Relaxed structures from a DFT study of interstitial O at the (101)[010] symmetric tilt grain boundary in θ-CuAl2

They can include metastable forms and reference structures, such as a clean host or a free molecule. Learned potentials proposed many of the starting structures, and made any amorphous part.

A periodic cell (Al112Cu56O), relaxed in r2SCAN with the first 28 atoms held:
169
Lattice="9.0021 -3.8423 0 6.0014 7.6847 0 0 0 26.5595" pbc="T T T"
Cu 6.043 -1.487 0
Al 4.078 0.1 0
Al 10.079 0.101 0
Al 1.006 0.968 0
Al 7.007 0.969 0
Cu 3.042 2.355 0
Cu 9.043 2.356 0
Al 7.079 3.943 0
Al 13.08 3.943 0
Al 4.006 4.811 0
Al 10.007 4.811 0
Cu 6.042 6.198 0
Al 8.067 -1.391 1.569
Al 5.066 2.451 1.569
Al 11.068 2.452 1.569
Al 8.067 6.294 1.569
Cu 8.968 -3.787 1.955
Cu 5.968 0.055 1.955
Cu 11.969 0.055 1.955
Cu 8.968 3.897 1.955
Cu 8.968 -3.787 24.604
Cu 5.968 0.055 24.604
Cu 11.969 0.055 24.604
Cu 8.968 3.897 24.604
Al 8.067 -1.391 24.991
Al 5.066 2.451 24.991
Al 11.068 2.452 24.991
Al 8.067 6.294 24.991
Al 2.099 1.588 2.368
Al 8.101 1.589 2.368
Al 5.101 5.432 2.369
Al 11.1 5.431 2.367
Al 3.967 0.08 3.505
Al 9.968 0.081 3.505
Al 6.966 3.925 3.509
Al 12.967 3.923 3.504
Cu 9.001 -2.254 3.812
Cu 6.001 1.59 3.813
Cu 12.005 1.589 3.815
Cu 9.001 5.43 3.816
Al 6.957 -0.758 4.177
Al 3.958 3.084 4.178
Al 9.96 3.083 4.176
Al 6.956 6.926 4.177
Al 2.048 1.587 5.366
Al 8.048 1.59 5.363
Al 5.05 5.431 5.375
Al 11.05 5.431 5.369
Cu 3.001 -0.759 5.701
Cu 9.005 -0.762 5.699
Cu 6.005 3.083 5.705
Cu 12.006 3.084 5.702
Al 8.057 -3.106 6.039
Al 5.048 0.742 6.039
Al 11.056 0.742 6.04
Al 8.051 4.585 6.046
Al 6.961 -0.753 7.23
Al 3.961 3.087 7.235
Al 9.966 3.09 7.233
Al 6.958 6.925 7.254
Cu 3.005 0.741 7.577
Cu 9.012 0.747 7.567
Cu 6.013 4.59 7.588
Cu 12.017 4.586 7.577
Al 3.97 -1.599 7.905
Al 9.963 -1.605 7.907
Al 6.967 2.24 7.912
Al 12.977 2.243 7.92
Al 8.057 -3.102 9.108
Al 5.054 0.748 9.106
Al 11.063 0.736 9.089
Al 8.064 4.583 9.096
Cu 6.012 -1.599 9.455
Cu 3.005 2.237 9.462
Cu 9.019 2.243 9.452
Cu 6.012 6.063 9.508
Al 2.049 -0.096 9.783
Al 8.046 -0.086 9.759
Al 5.044 3.73 9.766
Al 11.035 3.76 9.77
Al 3.93 -1.598 10.916
Al 9.904 -1.6 10.898
Al 6.922 2.24 10.917
Al 12.879 2.266 10.915
Cu 6.064 -0.072 11.315
Cu 3.055 3.766 11.332
Cu 9.023 3.775 11.332
Cu 6.035 7.626 11.331
Al 9.97 1.368 11.65
Al 6.958 -2.461 11.693
Al 3.948 1.355 11.695
Al 7.054 5.304 11.726
Cu 8.97 -2.384 13.286
Al 5.063 -0.983 13.281
Al 10.963 -0.97 13.284
Al 1.976 -0.088 13.292
Al 7.936 -0.141 13.31
Cu 5.991 1.471 13.283
Cu 11.919 1.479 13.285
Al 8.164 2.681 13.282
Al 13.997 2.825 13.285
Al 4.742 3.566 13.293
Al 10.966 3.735 13.303
O 5.994 4.911 13.288
Cu 9.053 5.324 13.283
Al 7.055 5.302 14.844
Al 6.952 -2.47 14.877
Al 3.943 1.348 14.875
Al 9.963 1.359 14.919
Cu 3.052 3.767 15.239
Cu 9.02 3.776 15.236
Cu 6.034 7.626 15.241
Cu 6.056 -0.072 15.255
Al 3.931 -1.594 15.645
Al 6.922 2.242 15.642
Al 9.904 -1.597 15.668
Al 12.878 2.268 15.654
Al 2.048 -0.093 16.783
Al 8.044 -0.083 16.799
Al 5.046 3.726 16.794
Al 11.033 3.762 16.791
Cu 6.01 -1.599 17.111
Cu 3.005 2.239 17.106
Cu 9.017 2.244 17.113
Cu 6.012 6.063 17.06
Al 8.054 -3.101 17.461
Al 5.049 0.748 17.462
Al 11.06 0.739 17.479
Al 8.061 4.583 17.47
Al 12.977 2.245 18.646
Al 3.973 -1.597 18.662
Al 9.966 -1.604 18.659
Al 6.968 2.241 18.655
Cu 3.004 0.74 18.988
Cu 9.009 0.746 18.994
Cu 6.011 4.589 18.974
Cu 12.014 4.586 18.987
Al 6.965 -0.755 19.331
Al 3.963 3.087 19.328
Al 9.971 3.084 19.332
Al 6.959 6.927 19.315
Al 8.055 -3.105 20.522
Al 5.045 0.743 20.523
Al 11.054 0.741 20.52
Al 8.047 4.586 20.518
Cu 3.001 -0.759 20.865
Cu 9.005 -0.76 20.863
Cu 6.004 3.085 20.859
Cu 12.007 3.085 20.862
Al 2.044 1.586 21.196
Al 8.046 1.589 21.199
Al 5.046 5.428 21.187
Al 11.049 5.432 21.195
Al 6.959 -0.757 22.384
Al 3.96 3.085 22.382
Al 9.964 3.084 22.389
Al 6.958 6.927 22.384
Cu 9.001 -2.254 22.749
Cu 5.999 1.589 22.748
Cu 12.004 1.588 22.746
Cu 9.001 5.429 22.746
Al 3.964 0.081 23.062
Al 9.968 0.081 23.056
Al 6.966 3.922 23.056
Al 12.967 3.924 23.059
Al 2.099 1.586 24.196
Al 8.101 1.586 24.194
Al 5.1 5.429 24.194
Al 11.102 5.427 24.194

A slab (Al112Cu56O), relaxed in r2SCAN with the first 28 atoms held:
169
Lattice="9.0021 -3.8423 0 6.0014 7.6847 0 0 0 38.04" pbc="T T F"
Cu 5.957 0.001 16.125
Cu 11.958 0.001 16.125
Cu 8.958 3.843 16.125
Cu 14.96 3.843 16.125
Al 8.061 -1.443 16.526
Al 5.061 2.399 16.526
Al 11.062 2.399 16.526
Al 8.061 6.241 16.526
Cu 6.03 -1.553 18.077
Al 4.078 0.04 18.078
Al 10.079 0.041 18.078
Al 1.004 0.894 18.084
Al 7.005 0.895 18.084
Cu 3.03 2.289 18.077
Cu 9.031 2.29 18.077
Al 7.079 3.883 18.078
Al 13.08 3.883 18.078
Al 4.005 4.737 18.084
Al 10.006 4.737 18.084
Cu 6.03 6.132 18.077
Al 8.042 -1.456 19.645
Al 5.041 2.386 19.645
Al 11.043 2.386 19.645
Al 8.042 6.228 19.645
Cu 5.951 -0.002 20.035
Cu 11.953 -0.001 20.035
Cu 8.952 3.841 20.035
Cu 14.954 3.84 20.035
Al 6.75 -2.688 6.521
Al 4.247 1.697 6.488
Al 7.293 5.479 6.515
Al 9.992 1.266 6.562
Cu 8.975 3.674 6.743
Al 10.2 -1.763 6.841
O 9.088 -0.357 6.768
Cu 5.853 -0.095 6.766
Cu 3.104 3.84 6.791
Cu 5.976 7.633 6.752
Al 3.986 -1.699 7.084
Al 6.943 2.235 7.143
Al 12.984 2.25 7.132
Al 7.965 -0.119 8.193
Al 2.052 -0.133 8.299
Al 5.056 3.73 8.332
Al 11.011 3.689 8.347
Cu 6.024 -1.618 8.669
Cu 2.97 2.224 8.661
Cu 8.998 2.209 8.678
Cu 6.027 6.057 8.65
Al 8.045 -3.144 8.998
Al 5.004 0.691 9.013
Al 8.042 4.52 9.021
Al 11.131 0.732 9.076
Al 3.967 -1.656 10.181
Al 9.96 -1.669 10.181
Al 6.946 2.19 10.173
Al 13.005 2.246 10.207
Cu 2.995 0.681 10.529
Cu 8.996 0.655 10.472
Cu 5.987 4.544 10.534
Cu 11.998 4.546 10.547
Al 6.957 -0.8 10.858
Al 3.957 3.029 10.868
Al 9.958 3.035 10.875
Al 6.956 6.887 10.865
Al 11.032 0.691 12.047
Al 8.041 4.528 12.043
Al 8.034 -3.147 12.052
Al 5.032 0.685 12.063
Cu 2.987 -0.812 12.402
Cu 8.992 -0.805 12.387
Cu 6.001 3.033 12.394
Cu 11.992 3.039 12.414
Al 2.026 1.533 12.716
Al 8.039 1.534 12.702
Al 5.033 5.382 12.73
Al 11.031 5.382 12.733
Al 6.947 -0.8 13.902
Al 3.943 3.029 13.902
Al 9.945 3.029 13.916
Al 6.948 6.876 13.917
Cu 8.983 -2.302 14.272
Cu 5.987 1.54 14.274
Cu 11.99 1.53 14.272
Cu 8.987 5.378 14.275
Al 3.953 0.024 14.593
Al 9.951 0.027 14.583
Al 6.951 3.869 14.593
Al 12.954 3.866 14.599
Al 2.082 1.534 15.717
Al 8.087 1.532 15.72
Al 5.087 5.374 15.722
Al 11.089 5.376 15.723
Al 2.077 1.535 20.449
Al 8.079 1.534 20.449
Al 11.081 5.376 20.449
Al 5.08 5.376 20.453
Al 3.945 0.029 21.574
Al 9.947 0.029 21.576
Al 6.947 3.87 21.576
Al 12.948 3.871 21.576
Cu 8.983 -2.309 21.895
Cu 5.981 1.534 21.892
Cu 11.984 1.534 21.894
Cu 8.984 5.376 21.894
Al 6.944 -0.811 22.248
Al 3.942 3.031 22.248
Al 9.944 3.031 22.25
Al 6.943 6.872 22.248
Al 2.036 1.533 23.433
Al 8.036 1.532 23.433
Al 5.036 5.375 23.433
Al 11.039 5.376 23.433
Cu 2.988 -0.814 23.775
Cu 8.99 -0.813 23.775
Cu 5.989 3.028 23.775
Cu 11.991 3.029 23.775
Al 8.038 -3.156 24.122
Al 5.036 0.685 24.121
Al 11.039 0.685 24.122
Al 8.037 4.528 24.121
Al 6.952 -0.808 25.312
Al 3.951 3.034 25.311
Al 9.953 3.035 25.311
Al 6.952 6.877 25.312
Cu 2.99 0.691 25.638
Cu 8.992 0.691 25.639
Cu 5.99 4.533 25.638
Cu 11.992 4.534 25.639
Al 3.956 -1.652 25.986
Al 9.957 -1.652 25.986
Al 6.955 2.19 25.986
Al 12.957 2.19 25.986
Al 8.044 -3.145 27.166
Al 5.043 0.697 27.167
Al 11.044 0.697 27.167
Al 8.043 4.539 27.166
Cu 6.006 -1.654 27.508
Cu 3.004 2.188 27.508
Cu 9.006 2.188 27.507
Cu 6.005 6.03 27.507
Al 2.036 -0.154 27.85
Al 8.038 -0.154 27.849
Al 5.036 3.689 27.849
Al 11.039 3.689 27.849
Al 3.978 -1.652 29.034
Al 9.978 -1.653 29.033
Al 6.978 2.19 29.032
Al 12.98 2.189 29.034
Cu 5.993 -0.124 29.373
Cu 2.992 3.719 29.373
Cu 8.994 3.719 29.371
Cu 5.992 7.561 29.372
Al 6.975 -2.429 29.733
Al 3.975 1.414 29.732
Al 9.977 1.415 29.732
Al 6.977 5.257 29.732
Al 1.996 -0.079 30.885
Al 7.999 -0.08 30.884
Al 4.998 3.764 30.884
Al 10.997 3.763 30.888
Cu 9.021 -2.377 31.267
Cu 6.021 1.466 31.267
Cu 12.021 1.465 31.268
Cu 9.021 5.308 31.268
Al 4.675 -0.6 31.533
Al 10.675 -0.601 31.532
Al 7.679 3.24 31.531
Al 13.677 3.242 31.534

A slab (Al112Cu56O), relaxed in r2SCAN with the first 28 atoms held:
169
Lattice="9.0021 -3.8423 0 6.0014 7.6847 0 0 0 38.04" pbc="T T F"
Cu 5.957 0.001 16.125
Cu 11.958 0.001 16.125
Cu 8.958 3.843 16.125
Cu 14.96 3.843 16.125
Al 8.061 -1.443 16.526
Al 5.061 2.399 16.526
Al 11.062 2.399 16.526
Al 8.061 6.241 16.526
Cu 6.03 -1.553 18.077
Al 4.078 0.04 18.078
Al 10.079 0.041 18.078
Al 1.004 0.894 18.084
Al 7.005 0.895 18.084
Cu 3.03 2.289 18.077
Cu 9.031 2.29 18.077
Al 7.079 3.883 18.078
Al 13.08 3.883 18.078
Al 4.005 4.737 18.084
Al 10.006 4.737 18.084
Cu 6.03 6.132 18.077
Al 8.042 -1.456 19.645
Al 5.041 2.386 19.645
Al 11.043 2.386 19.645
Al 8.042 6.228 19.645
Cu 5.951 -0.002 20.035
Cu 11.953 -0.001 20.035
Cu 8.952 3.841 20.035
Cu 14.954 3.84 20.035
Al 7.312 -2.098 6.496
Al 4.313 1.746 6.497
Al 10.314 1.745 6.498
Al 7.312 5.587 6.498
Cu 5.968 -0.026 6.761
Cu 11.97 -0.025 6.761
Cu 8.968 3.817 6.761
Cu 14.971 3.817 6.761
Al 3.99 -1.569 7.144
Al 9.992 -1.568 7.143
Al 6.991 2.274 7.145
Al 12.993 2.276 7.143
Al 2.008 -0.078 8.303
Al 8.01 -0.079 8.304
Al 5.009 3.764 8.304
Al 11.011 3.763 8.304
Cu 5.996 -1.62 8.653
Cu 2.995 2.223 8.653
Cu 8.997 2.223 8.653
Cu 5.996 6.066 8.653
Al 8.014 -3.144 9.005
Al 5.013 0.699 9.005
Al 11.014 0.699 9.006
Al 8.014 4.541 9.006
Al 3.954 -1.643 10.179
Al 9.955 -1.643 10.178
Al 6.954 2.199 10.179
Al 12.956 2.199 10.179
Cu 2.978 0.691 10.528
Cu 8.979 0.691 10.529
Cu 5.979 4.534 10.528
Cu 11.98 4.534 10.529
Al 6.943 -0.803 10.855
Al 3.943 3.04 10.854
Al 9.945 3.04 10.854
Al 6.943 6.883 10.854
Al 8.026 -3.156 12.045
Al 5.025 0.687 12.045
Al 11.027 0.686 12.044
Al 8.027 4.529 12.044
Cu 2.982 -0.811 12.396
Cu 8.983 -0.812 12.396
Cu 5.983 3.031 12.396
Cu 11.983 3.03 12.396
Al 2.024 1.538 12.72
Al 8.025 1.537 12.721
Al 5.024 5.38 12.72
Al 11.025 5.38 12.72
Al 6.939 -0.814 13.909
Al 3.939 3.029 13.909
Al 9.94 3.028 13.91
Al 6.939 6.871 13.908
Cu 8.981 -2.309 14.27
Cu 5.982 1.533 14.27
Cu 11.982 1.532 14.269
Cu 8.981 5.375 14.27
Al 3.948 0.021 14.59
Al 9.95 0.02 14.59
Al 6.949 3.863 14.591
Al 12.95 3.862 14.591
Al 2.082 1.532 15.719
Al 8.084 1.533 15.719
Al 5.082 5.376 15.719
Al 11.084 5.375 15.719
Al 2.078 1.536 20.448
Al 8.081 1.535 20.448
Al 11.082 5.374 20.449
Al 5.078 5.375 20.451
Al 3.949 0.029 21.573
Al 9.947 0.031 21.577
Al 6.945 3.872 21.575
Al 12.948 3.87 21.573
Cu 8.984 -2.306 21.894
Cu 5.985 1.534 21.891
Cu 11.982 1.533 21.9
Cu 8.982 5.377 21.891
Al 3.945 3.03 22.245
Al 6.943 -0.811 22.25
Al 9.943 3.033 22.251
Al 6.945 6.878 22.251
Al 2.038 1.538 23.431
Al 8.037 1.536 23.44
Al 5.038 5.379 23.43
Al 11.036 5.378 23.431
Cu 2.991 -0.813 23.768
Cu 8.99 -0.809 23.776
Cu 5.989 3.028 23.773
Cu 11.987 3.033 23.774
Al 8.027 -3.15 24.114
Al 5.035 0.689 24.118
Al 11.038 0.688 24.131
Al 8.04 4.526 24.116
Al 6.947 -0.798 25.303
Al 3.955 3.036 25.309
Al 9.943 3.027 25.329
Al 6.95 6.879 25.294
Cu 2.99 0.694 25.632
Cu 8.989 0.699 25.647
Cu 5.995 4.533 25.629
Cu 11.983 4.532 25.638
Al 3.952 -1.647 25.986
Al 9.964 -1.645 25.985
Al 6.956 2.192 25.993
Al 12.946 2.177 25.978
Al 8.041 -3.149 27.139
Al 5.031 0.698 27.166
Al 11.015 0.696 27.19
Al 8.044 4.53 27.166
Cu 6.003 -1.644 27.497
Cu 3.011 2.202 27.508
Cu 6.001 6.029 27.483
Cu 8.987 2.17 27.565
Al 2.059 -0.172 27.823
Al 8.034 -0.17 27.832
Al 5.012 3.702 27.846
Al 11.02 3.716 27.849
Al 9.98 -1.71 28.983
Al 3.988 -1.633 29.041
Al 12.964 2.214 28.98
Al 6.933 2.227 29.055
Cu 6.008 7.543 29.335
Cu 6.016 -0.097 29.362
Cu 11.921 -0.097 29.401
Cu 8.976 3.74 29.404
Al 7.032 -2.425 29.684
Al 3.956 1.424 29.716
Al 6.962 5.257 29.704
Al 9.994 1.534 29.809
Al 1.979 -0.095 30.898
Al 4.961 3.79 30.875
Al 11.057 3.827 30.863
Cu 9.021 -2.416 31.249
Al 7.698 -0.229 31.209
O 9.208 0.721 31.23
Cu 12.116 1.513 31.231
Cu 5.93 1.511 31.278
Cu 9.023 5.325 31.278
Al 4.668 -0.588 31.543
Al 10.551 -0.544 31.501
Al 13.775 3.199 31.52
Al 7.566 3.341 31.555

A slab (Al112Cu56O), relaxed in r2SCAN with the first 28 atoms held:
169
Lattice="9.0021 -3.8423 0 6.0014 7.6847 0 0 0 38.04" pbc="T T F"
Cu 5.957 0.001 16.125
Cu 11.958 0.001 16.125
Cu 8.958 3.843 16.125
Cu 14.96 3.843 16.125
Al 8.061 -1.443 16.526
Al 5.061 2.399 16.526
Al 11.062 2.399 16.526
Al 8.061 6.241 16.526
Cu 6.03 -1.553 18.077
Al 4.078 0.04 18.078
Al 10.079 0.041 18.078
Al 1.004 0.894 18.084
Al 7.005 0.895 18.084
Cu 3.03 2.289 18.077
Cu 9.031 2.29 18.077
Al 7.079 3.883 18.078
Al 13.08 3.883 18.078
Al 4.005 4.737 18.084
Al 10.006 4.737 18.084
Cu 6.03 6.132 18.077
Al 8.042 -1.456 19.645
Al 5.041 2.386 19.645
Al 11.043 2.386 19.645
Al 8.042 6.228 19.645
Cu 5.951 -0.002 20.035
Cu 11.953 -0.001 20.035
Cu 8.952 3.841 20.035
Cu 14.954 3.84 20.035
O 8.647 2.134 5.698
Al 7.283 -2.129 6.497
Al 9.933 1.249 6.527
Al 4.383 1.731 6.475
Al 7.343 5.663 6.484
Cu 9.031 3.896 6.747
Cu 5.95 -0.09 6.783
Al 7.195 2.072 6.781
Cu 2.993 3.8 6.753
Cu 14.947 3.822 6.76
Al 10.009 -1.59 7.107
Al 12.959 2.233 7.136
Al 3.98 -1.566 7.195
Al 5.168 3.711 8.183
Al 1.996 -0.064 8.312
Al 11.012 3.701 8.324
Al 8.015 -0.107 8.351
Cu 3.028 2.23 8.627
Cu 6.006 6.055 8.636
Cu 6.002 -1.637 8.677
Cu 8.996 2.206 8.697
Al 8.024 -3.15 9.01
Al 5.026 0.691 9.02
Al 11.048 0.708 9.033
Al 8.024 4.51 8.971
Al 3.947 -1.659 10.18
Al 9.961 -1.647 10.172
Al 6.966 2.184 10.185
Al 12.97 2.205 10.159
Cu 2.986 0.696 10.514
Cu 5.983 4.517 10.49
Cu 11.986 4.531 10.538
Cu 8.996 0.677 10.56
Al 3.962 3.034 10.833
Al 6.947 6.878 10.844
Al 6.95 -0.811 10.878
Al 9.948 3.032 10.876
Al 8.039 -3.166 12.046
Al 5.028 0.69 12.043
Al 8.027 4.529 12.039
Al 11.039 0.674 12.061
Cu 2.985 -0.813 12.389
Cu 8.987 -0.82 12.413
Cu 5.99 3.034 12.389
Cu 11.996 3.02 12.39
Al 2.025 1.525 12.713
Al 8.027 1.537 12.736
Al 5.038 5.377 12.707
Al 11.031 5.376 12.723
Al 6.94 -0.816 13.918
Al 3.941 3.033 13.899
Al 9.949 3.029 13.911
Al 6.949 6.867 13.912
Cu 8.987 -2.315 14.273
Cu 5.975 1.537 14.271
Cu 11.99 1.532 14.272
Cu 8.99 5.374 14.268
Al 3.945 0.022 14.588
Al 9.95 0.022 14.598
Al 6.952 3.867 14.584
Al 12.955 3.861 14.588
Al 2.084 1.532 15.722
Al 8.081 1.534 15.717
Al 5.086 5.375 15.718
Al 11.087 5.372 15.718
Al 2.077 1.534 20.451
Al 8.079 1.534 20.45
Al 5.078 5.377 20.451
Al 11.081 5.376 20.451
Al 3.945 0.029 21.575
Al 9.946 0.029 21.576
Al 6.946 3.871 21.575
Al 12.948 3.87 21.577
Cu 8.982 -2.308 21.895
Cu 5.981 1.533 21.895
Cu 11.982 1.534 21.894
Cu 8.982 5.377 21.893
Al 6.942 -0.812 22.25
Al 3.941 3.03 22.249
Al 9.943 3.031 22.25
Al 6.943 6.873 22.249
Al 2.034 1.533 23.434
Al 8.035 1.533 23.434
Al 5.034 5.376 23.433
Al 11.035 5.374 23.434
Cu 2.987 -0.813 23.776
Cu 8.988 -0.813 23.776
Cu 5.988 3.03 23.774
Cu 11.989 3.029 23.777
Al 8.036 -3.156 24.122
Al 5.035 0.687 24.122
Al 11.037 0.686 24.122
Al 8.037 4.528 24.121
Al 6.951 -0.807 25.312
Al 3.95 3.035 25.312
Al 9.951 3.035 25.312
Al 6.951 6.877 25.312
Cu 2.989 0.692 25.639
Cu 8.99 0.691 25.639
Cu 5.99 4.533 25.639
Cu 11.991 4.533 25.64
Al 3.953 -1.652 25.987
Al 9.954 -1.652 25.988
Al 6.954 2.191 25.987
Al 12.955 2.19 25.987
Al 8.042 -3.146 27.168
Al 5.041 0.697 27.167
Al 11.042 0.697 27.168
Al 8.043 4.539 27.168
Cu 6.004 -1.654 27.508
Cu 3.003 2.188 27.508
Cu 9.004 2.188 27.508
Cu 6.004 6.03 27.507
Al 5.036 3.688 27.85
Al 11.036 3.689 27.85
Al 2.035 -0.154 27.85
Al 8.036 -0.153 27.851
Al 3.976 -1.653 29.035
Al 9.976 -1.653 29.033
Al 6.977 2.19 29.034
Al 12.978 2.189 29.033
Cu 5.992 -0.124 29.373
Cu 2.991 3.718 29.373
Cu 8.992 3.719 29.373
Cu 5.991 7.56 29.374
Al 6.974 -2.429 29.733
Al 3.974 1.413 29.733
Al 9.974 1.413 29.733
Al 6.975 5.256 29.733
Al 1.995 -0.079 30.887
Al 7.995 -0.08 30.887
Al 4.996 3.763 30.886
Al 10.996 3.762 30.887
Cu 9.018 -2.378 31.268
Cu 6.019 1.465 31.269
Cu 12.019 1.464 31.268
Cu 9.02 5.308 31.27
Al 4.675 -0.601 31.534
Al 10.675 -0.603 31.533
Al 7.676 3.24 31.533
Al 13.676 3.239 31.533

A slab (Al112Cu56O), relaxed in r2SCAN with the first 28 atoms held:
169
Lattice="9.0021 -3.8423 0 6.0014 7.6847 0 0 0 38.04" pbc="T T F"
Cu 5.957 0.001 16.125
Cu 11.958 0.001 16.125
Cu 8.958 3.843 16.125
Cu 14.96 3.843 16.125
Al 8.061 -1.443 16.526
Al 5.061 2.399 16.526
Al 11.062 2.399 16.526
Al 8.061 6.241 16.526
Cu 6.03 -1.553 18.077
Al 4.078 0.04 18.078
Al 10.079 0.041 18.078
Al 1.004 0.894 18.084
Al 7.005 0.895 18.084
Cu 3.03 2.289 18.077
Cu 9.031 2.29 18.077
Al 7.079 3.883 18.078
Al 13.08 3.883 18.078
Al 4.005 4.737 18.084
Al 10.006 4.737 18.084
Cu 6.03 6.132 18.077
Al 8.042 -1.456 19.645
Al 5.041 2.386 19.645
Al 11.043 2.386 19.645
Al 8.042 6.228 19.645
Cu 5.951 -0.002 20.035
Cu 11.953 -0.001 20.035
Cu 8.952 3.841 20.035
Cu 14.954 3.84 20.035
Al 7.313 -2.099 6.496
Al 4.313 1.744 6.497
Al 10.314 1.744 6.498
Al 7.314 5.587 6.499
Cu 5.968 -0.027 6.761
Cu 11.97 -0.027 6.761
Cu 8.969 3.816 6.762
Cu 14.97 3.816 6.761
Al 3.991 -1.569 7.144
Al 9.992 -1.569 7.144
Al 6.99 2.273 7.146
Al 12.993 2.274 7.144
Al 2.009 -0.079 8.304
Al 8.01 -0.08 8.304
Al 5.009 3.763 8.304
Al 11.011 3.763 8.304
Cu 5.996 -1.621 8.653
Cu 2.995 2.222 8.654
Cu 8.997 2.222 8.653
Cu 5.996 6.065 8.653
Al 8.014 -3.145 9.005
Al 5.014 0.697 9.005
Al 11.014 0.697 9.006
Al 8.014 4.54 9.007
Al 3.954 -1.644 10.179
Al 9.955 -1.644 10.179
Al 6.955 2.198 10.18
Al 12.956 2.198 10.179
Cu 2.978 0.69 10.528
Cu 8.979 0.69 10.529
Cu 5.979 4.533 10.529
Cu 11.98 4.533 10.529
Al 6.943 -0.804 10.855
Al 3.943 3.039 10.855
Al 9.944 3.039 10.855
Al 6.943 6.882 10.854
Al 8.026 -3.156 12.045
Al 5.026 0.686 12.045
Al 11.027 0.686 12.044
Al 8.027 4.529 12.044
Cu 2.981 -0.812 12.396
Cu 8.983 -0.813 12.396
Cu 5.982 3.03 12.397
Cu 11.983 3.03 12.396
Al 2.024 1.537 12.72
Al 8.025 1.537 12.721
Al 5.024 5.38 12.72
Al 11.025 5.379 12.72
Al 6.938 -0.815 13.909
Al 3.938 3.028 13.91
Al 9.94 3.028 13.91
Al 6.938 6.87 13.909
Cu 8.981 -2.31 14.27
Cu 5.982 1.532 14.27
Cu 11.982 1.532 14.269
Cu 8.981 5.375 14.269
Al 3.948 0.02 14.591
Al 9.949 0.02 14.591
Al 6.948 3.863 14.592
Al 12.949 3.863 14.592
Al 2.082 1.532 15.719
Al 8.084 1.533 15.72
Al 5.082 5.376 15.719
Al 11.083 5.375 15.719
Al 2.079 1.535 20.449
Al 5.079 5.374 20.449
Al 8.079 1.537 20.45
Al 11.08 5.374 20.451
Al 3.949 0.029 21.574
Al 9.948 0.03 21.576
Al 6.944 3.871 21.577
Al 12.947 3.868 21.57
Cu 8.981 -2.306 21.889
Cu 5.983 1.535 21.895
Cu 11.983 1.533 21.894
Cu 8.98 5.376 21.893
Al 6.94 -0.809 22.249
Al 3.945 3.029 22.248
Al 9.942 3.032 22.249
Al 6.942 6.876 22.251
Al 2.033 1.539 23.427
Al 8.036 1.535 23.441
Al 5.036 5.379 23.431
Al 11.035 5.377 23.427
Cu 2.988 -0.81 23.768
Cu 8.985 -0.811 23.771
Cu 5.99 3.029 23.781
Cu 11.985 3.031 23.768
Al 8.026 -3.152 24.11
Al 5.036 0.686 24.119
Al 11.029 0.691 24.121
Al 8.042 4.528 24.122
Al 6.95 -0.813 25.304
Al 3.946 3.046 25.296
Al 9.948 3.021 25.331
Al 6.947 6.883 25.301
Cu 2.986 0.695 25.626
Cu 8.982 0.694 25.648
Cu 5.996 4.543 25.634
Cu 11.984 4.527 25.633
Al 3.952 -1.654 25.974
Al 9.95 -1.647 25.981
Al 6.951 2.191 25.995
Al 12.958 2.188 25.973
Al 8.045 -3.148 27.153
Al 5.027 0.676 27.154
Al 11.027 0.702 27.158
Al 8.043 4.533 27.162
Cu 5.996 -1.665 27.499
Cu 2.995 2.203 27.487
Cu 6.012 6.037 27.505
Cu 8.991 2.151 27.568
Al 8.03 -0.179 27.845
Al 2.045 -0.146 27.837
Al 4.99 3.733 27.833
Al 11.044 3.674 27.851
Al 3.952 -1.665 29.004
Al 9.966 -1.647 29.031
Al 6.85 2.201 28.966
Al 12.986 2.208 29.02
Cu 6.012 -0.146 29.373
Cu 2.948 3.738 29.357
Cu 8.99 3.71 29.358
Cu 6.029 7.553 29.362
Al 7.03 -2.466 29.702
Al 3.933 1.329 29.654
Al 6.942 5.184 29.751
Al 10.022 1.405 29.861
Al 5.034 3.686 30.92
Al 11.077 3.774 30.874
Al 2 -0.186 30.953
Al 7.82 -0.281 31.202
Cu 9.092 -2.391 31.286
O 8.887 1.157 31.276
Cu 5.851 1.399 31.268
Cu 12.14 1.419 31.269
Cu 8.999 5.185 31.278
Al 4.773 -0.826 31.527
Al 2.268 2.684 31.525
Al 7.952 2.774 31.459
Al 13.807 3.173 31.531
